Relaxed surfaces of VKBeO4 (I-4)

Miller indices refer to the conventional cell with roughly a = 5.2 Å, c = 7.7 Å. A slab's termination, or an adsorbate's site, needn't be the most stable one. Unless it was free, the lattice is the bulk crystal's, which may come from another functional.

A (101) slab (4 Be, 4 K, 16 O and 4 V atoms), relaxed in r2SCAN with the first 14 atoms held:
28
Lattice="5.2781 0 0 -2.639 4.5923 0 0 0 31.7582" pbc="T T F"
K 0 0.043 12.1
O 0.368 3.097 12.596
V 0 3.118 14.259
O -1.349 4.127 14.518
O -0.368 1.546 14.804
O 1.349 3.704 15.12
Be 0 0.064 15.339
K 2.639 1.602 16.419
O 0.368 0.063 16.915
V 0 0.085 18.579
O 3.929 1.094 18.838
O 2.272 3.105 19.123
O 1.349 0.671 19.439
Be 2.639 1.623 19.659
K -0.071 3.209 8.129
O 2.89 1.48 8.217
V 2.716 1.596 9.88
O 1.471 2.733 10.233
O 2.319 0.047 10.516
O -1.081 2.136 10.564
Be 0.103 3.144 11.007
K 0.004 3.114 20.611
O 2.971 1.649 21.246
V 2.505 1.432 22.876
O 0.998 2.187 23.122
O -0.345 4.36 23.171
Be -0.291 2.883 23.564
O 3.707 2.095 23.876

A (100) slab (4 Be, 4 K, 16 O and 4 V atoms), relaxed in r2SCAN with the first 12 atoms held:
28
Lattice="5.2781 0 0 0 7.5166 0 0 0 26.1751" pbc="T T F"
O 1.29 4.732 11.401
K 2.639 0 11.768
V 2.639 3.758 11.768
Be 0 5.637 11.768
O 3.988 4.732 12.136
O 2.272 2.784 13.117
O 0.368 6.543 13.058
O 3.929 0.974 14.04
V 0 0 14.407
Be 2.639 1.879 14.407
K 0 3.758 14.407
O 1.349 0.974 14.775
O 0.318 6.332 7.981
O 4.203 1.166 8.696
K 0.106 3.82 9.027
V 0.127 7.475 9.115
O 1.611 0.844 9.403
Be 2.922 1.597 9.373
O 3.002 2.824 10.359
O 4.95 6.663 10.571
O 2.967 2.905 15.604
O 4.915 6.582 15.816
O 1.028 4.603 16.772
Be 4.995 5.356 16.802
K 2.533 0.062 17.148
V 2.512 3.716 17.06
O 3.714 4.925 17.479
O 2.321 2.574 18.194

A (112) slab (4 Be, 4 K, 16 O and 4 V atoms), relaxed in r2SCAN with the first 12 atoms held:
28
Lattice="5.2966 0 0 0 7.4643 0 0 0 26.231" pbc="T T F"
O 1.583 0.694 11.432
O 4.153 1.214 11.413
V 0.037 0 11.607
Be 2.685 1.866 11.607
K 0.037 3.732 11.607
O 2.502 2.518 13.076
O 5.169 6.77 13.155
O 4.25 4.426 14.08
O 1.524 4.946 14.061
K 2.704 0 14.255
V 2.704 3.732 14.255
Be 0.055 5.598 14.255
O 2.468 2.531 7.946
O 1.634 5.108 8.817
O 4.365 4.321 8.854
K 2.79 0.088 8.968
V 2.734 3.737 8.997
Be 0.182 5.272 9.208
O 5.126 6.325 10.328
O 2.52 3.085 10.583
O 5.163 6.331 15.66
O 2.572 3.077 15.855
Be 2.864 1.715 16.594
O 1.737 0.716 16.695
V 0.157 0.016 16.921
O 4.31 1.363 16.861
K 5.278 3.998 17.019
O 0.079 6.633 18.292
